Relaxed structures: Pnma PdSi(011) on R-3m Bi2Se3(0001)

3 cells of PdSi(011) on 8 of Bi2Se3(0001), with [01-1] along [10-10]; the film is strained by +2.2% and −1.2% in the plane and −0.3% along its normal. The learned potential PET-MAD placed the film on the substrate, for up to three pairs of terminations. DFT then relaxed up to 6 Å on each side of the interface, with the rest of the substrate held and the rest of the film rigid, and the same atoms of each slab alone.

The interface (48 Bi, 48 Pd, 72 Se and 48 Si atoms), relaxed in r2SCAN+rVV10:
216
Lattice="0 7.1838 0 -16.5902 0 0 0 0 53.76" pbc="T T F"
Se -16.582 0.007 7.36
Se -12.434 0.007 7.36
Se -8.287 0.007 7.36
Se -4.139 0.007 7.36
Se -14.508 3.599 7.36
Se -10.361 3.599 7.36
Se -6.213 3.599 7.36
Se -2.066 3.599 7.36
Bi -14.51 1.204 8.899
Bi -10.363 1.204 8.899
Bi -6.215 1.204 8.899
Bi -2.067 1.204 8.899
Bi -16.584 4.795 8.899
Bi -12.436 4.795 8.899
Bi -8.289 4.795 8.899
Bi -4.141 4.795 8.899
Se -16.585 2.398 10.836
Se -12.438 2.398 10.836
Se -8.29 2.398 10.836
Se -4.143 2.398 10.836
Se -14.511 5.99 10.836
Se -10.364 5.99 10.836
Se -6.216 5.99 10.836
Se -2.069 5.99 10.836
Bi -12.443 0 12.755
Bi -8.295 0 12.755
Bi -4.148 0 12.755
Bi 0 0 12.755
Bi -14.517 3.592 12.755
Bi -10.369 3.592 12.755
Bi -6.221 3.592 12.755
Bi -2.074 3.592 12.755
Se -14.517 1.197 14.314
Se -10.369 1.197 14.314
Se -6.221 1.197 14.314
Se -2.074 1.197 14.314
Se -12.443 4.789 14.314
Se -8.295 4.789 14.314
Se -4.148 4.789 14.314
Se 0 4.789 14.314
Se -12.443 2.395 17.06
Se -8.295 2.395 17.06
Se -4.148 2.395 17.06
Se 0 2.395 17.06
Se -14.517 5.986 17.06
Se -10.369 5.986 17.06
Se -6.221 5.986 17.06
Se -2.074 5.986 17.06
Bi -12.443 0 18.619
Bi -8.295 0 18.619
Bi -4.148 0 18.619
Bi 0 0 18.619
Bi -14.517 3.592 18.619
Bi -10.369 3.592 18.619
Bi -6.221 3.592 18.619
Bi -2.074 3.592 18.619
Se -14.517 1.197 20.555
Se -10.369 1.197 20.555
Se -6.221 1.197 20.555
Se -2.074 1.197 20.555
Se -12.443 4.789 20.555
Se -8.295 4.789 20.555
Se -4.148 4.789 20.555
Se 0 4.789 20.555
Bi -12.443 2.395 22.49
Bi -8.295 2.395 22.49
Bi -4.148 2.395 22.49
Bi 0 2.395 22.49
Bi -14.517 5.986 22.49
Bi -10.369 5.986 22.49
Bi -6.221 5.986 22.49
Bi -2.074 5.986 22.49
Se -12.443 0 24.049
Se -8.295 0 24.049
Se -4.148 0 24.049
Se 0 0 24.049
Se -14.517 3.592 24.049
Se -10.369 3.592 24.049
Se -6.221 3.592 24.049
Se -2.074 3.592 24.049
Se -14.517 1.197 26.795
Se -10.369 1.197 26.795
Se -6.221 1.197 26.795
Se -2.074 1.197 26.795
Se -12.443 4.789 26.795
Se -8.295 4.789 26.795
Se -4.148 4.789 26.795
Se 0 4.789 26.795
Bi -12.443 2.395 28.354
Bi -8.295 2.395 28.354
Bi -4.148 2.395 28.354
Bi 0 2.395 28.354
Bi -14.517 5.986 28.354
Bi -10.369 5.986 28.354
Bi -6.221 5.986 28.354
Bi -2.074 5.986 28.354
Se -10.449 3.638 30.15
Se -12.387 0.041 30.154
Se -8.335 0.032 30.349
Se -14.505 3.616 30.342
Se -2.082 3.571 30.302
Se -4.165 7.163 30.301
Se -6.323 3.56 30.373
Se -16.522 7.147 30.367
Bi -10.184 1.627 32.126
Bi -12.672 5.224 32.135
Bi -2.13 1.113 32.18
Bi -6.179 1.189 32.232
Bi -4.13 4.698 32.179
Bi -0.078 4.778 32.233
Bi -14.366 0.738 32.387
Bi -8.512 4.336 32.372
Se -4.081 2.315 33.793
Se -12.462 2.564 33.79
Se -2.184 5.904 33.785
Se -6.106 5.955 33.838
Se -10.427 6.16 33.809
Se -0.176 2.369 33.854
Se -7.787 2.396 34.312
Se -15.11 5.995 34.341
Si -11.913 2.569 36.075
Si -0.795 2.6 36.135
Si -11.066 6.162 36.075
Si -5.596 6.19 36.139
Si -6.442 2.606 36.224
Si -16.529 6.2 36.216
Pd -10.118 1.162 36.907
Pd -4.604 1.164 36.869
Pd -12.871 4.756 36.897
Pd -1.789 4.756 36.854
Pd -15.613 1.182 37.012
Pd -7.376 4.772 37.007
Pd -12.793 0.452 37.1
Pd -1.728 0.498 37.086
Pd -10.197 4.041 37.102
Pd -4.668 4.088 37.096
Pd -7.295 0.451 37.176
Pd -15.695 4.046 37.179
Si -13.825 2.616 37.729
Si -2.825 2.625 37.708
Si -9.164 6.204 37.735
Si -3.57 6.214 37.705
Si -8.37 2.603 37.82
Si -14.619 6.197 37.827
Si -11.122 0.584 39.005
Si -5.586 0.585 39.006
Si -11.879 4.176 39.001
Si -0.827 4.176 39.001
Si -0.072 0.584 39.055
Si -6.34 4.175 39.057
Pd -10.091 2.706 39.746
Pd -4.553 2.704 39.732
Pd -12.91 6.298 39.745
Pd -1.857 6.296 39.729
Pd -15.621 2.707 39.769
Pd -7.382 6.298 39.768
Pd -12.858 2.097 40.006
Pd -1.814 2.095 39.991
Pd -10.145 5.687 40.008
Pd -4.597 5.685 39.987
Pd -7.333 2.092 40.058
Pd -15.67 5.684 40.057
Si -14.646 0.626 40.832
Si -9.124 0.615 40.831
Si -3.592 0.618 40.82
Si -13.88 4.207 40.83
Si -8.358 4.217 40.833
Si -2.821 4.212 40.82
Si -11.079 2.25 41.944
Si -5.548 2.25 41.944
Si -0.018 2.25 41.944
Si -11.923 5.841 41.943
Si -6.393 5.841 41.943
Si -0.863 5.841 41.943
Pd -12.897 0.806 42.699
Pd -7.367 0.806 42.699
Pd -1.837 0.806 42.699
Pd -15.634 4.399 42.703
Pd -10.104 4.399 42.703
Pd -4.574 4.399 42.703
Pd -15.682 0.142 43.008
Pd -10.152 0.142 43.008
Pd -4.622 0.142 43.008
Pd -12.849 3.731 43.005
Pd -7.319 3.731 43.005
Pd -1.788 3.731 43.005
Si -14.673 2.3 43.755
Si -9.143 2.3 43.755
Si -3.613 2.3 43.755
Si -13.859 5.893 43.754
Si -8.329 5.893 43.754
Si -2.799 5.893 43.754
Si -11.902 0.204 44.961
Si -6.371 0.204 44.961
Si -0.841 0.204 44.961
Si -11.1 3.797 44.958
Si -5.57 3.797 44.958
Si -0.04 3.797 44.958
Pd -12.945 2.343 45.548
Pd -7.415 2.343 45.548
Pd -1.885 2.343 45.548
Pd -15.585 5.936 45.553
Pd -10.055 5.936 45.553
Pd -4.525 5.936 45.553
Pd -15.646 1.627 45.828
Pd -10.116 1.627 45.828
Pd -4.586 1.627 45.828
Pd -12.885 5.22 45.823
Pd -7.355 5.22 45.823
Pd -1.825 5.22 45.823
Si -14.71 3.796 46.55
Si -9.18 3.796 46.55
Si -3.65 3.796 46.55
Si -13.817 0.206 46.558
Si -8.287 0.206 46.558
Si -2.757 0.206 46.558

The strained slab of Pnma PdSi(011) alone (48 Pd and 48 Si atoms), relaxed in r2SCAN+rVV10:
96
Lattice="0 7.1838 0 -16.5902 0 0 0 0 24" pbc="T T F"
Si -11.991 2.708 6.727
Si -6.461 2.708 6.727
Si -0.931 2.708 6.727
Si -11.101 6.3 6.727
Si -5.571 6.3 6.727
Si -0.041 6.3 6.727
Pd -15.707 1.267 7.556
Pd -10.177 1.267 7.556
Pd -4.647 1.267 7.556
Pd -12.915 4.859 7.556
Pd -7.385 4.859 7.556
Pd -1.855 4.859 7.556
Pd -10.217 4.135 7.75
Pd -12.875 0.543 7.75
Pd -7.345 0.543 7.751
Pd -1.815 0.544 7.751
Pd -15.748 4.135 7.75
Pd -4.687 4.135 7.75
Si -13.908 2.686 8.376
Si -8.378 2.686 8.375
Si -2.848 2.686 8.375
Si -14.714 6.278 8.376
Si -9.184 6.278 8.376
Si -3.654 6.278 8.376
Si -11.172 0.57 9.606
Si -5.642 0.57 9.606
Si -0.112 0.57 9.606
Si -11.92 4.163 9.606
Si -6.39 4.163 9.606
Si -0.86 4.162 9.606
Pd -15.668 2.703 10.348
Pd -10.138 2.703 10.348
Pd -4.608 2.703 10.348
Pd -12.955 6.295 10.348
Pd -7.425 6.295 10.348
Pd -1.895 6.295 10.348
Pd -12.912 2.092 10.659
Pd -7.382 2.092 10.659
Pd -1.851 2.092 10.659
Pd -15.711 5.684 10.66
Pd -10.181 5.684 10.66
Pd -4.651 5.684 10.66
Si -14.703 0.619 11.429
Si -9.173 0.619 11.429
Si -3.643 0.619 11.429
Si -13.92 4.21 11.428
Si -8.39 4.21 11.428
Si -2.86 4.21 11.428
Si -11.124 2.217 12.549
Si -5.594 2.217 12.549
Si -0.064 2.217 12.549
Si -11.969 5.808 12.548
Si -6.439 5.808 12.548
Si -0.908 5.808 12.548
Pd -12.942 0.773 13.305
Pd -7.412 0.773 13.305
Pd -1.882 0.773 13.305
Pd -15.679 4.366 13.308
Pd -10.149 4.366 13.308
Pd -4.619 4.366 13.308
Pd -15.727 0.109 13.614
Pd -10.197 0.109 13.614
Pd -4.667 0.109 13.614
Pd -12.894 3.698 13.611
Pd -7.364 3.698 13.611
Pd -1.834 3.698 13.611
Si -14.718 2.267 14.361
Si -9.188 2.267 14.361
Si -3.658 2.267 14.361
Si -13.904 5.86 14.36
Si -8.374 5.86 14.36
Si -2.844 5.86 14.36
Si -11.947 0.171 15.566
Si -6.417 0.171 15.566
Si -0.887 0.171 15.566
Si -11.145 3.764 15.564
Si -5.615 3.764 15.564
Si -0.085 3.764 15.564
Pd -12.991 2.31 16.154
Pd -7.461 2.31 16.154
Pd -1.931 2.31 16.154
Pd -15.63 5.903 16.158
Pd -10.1 5.903 16.158
Pd -4.57 5.903 16.158
Pd -15.691 1.594 16.433
Pd -10.161 1.594 16.433
Pd -4.631 1.594 16.433
Pd -12.93 5.187 16.428
Pd -7.4 5.187 16.428
Pd -1.87 5.187 16.428
Si -13.863 0.173 17.164
Si -8.332 0.173 17.164
Si -2.802 0.173 17.164
Si -14.755 3.763 17.155
Si -9.225 3.763 17.155
Si -3.695 3.763 17.155
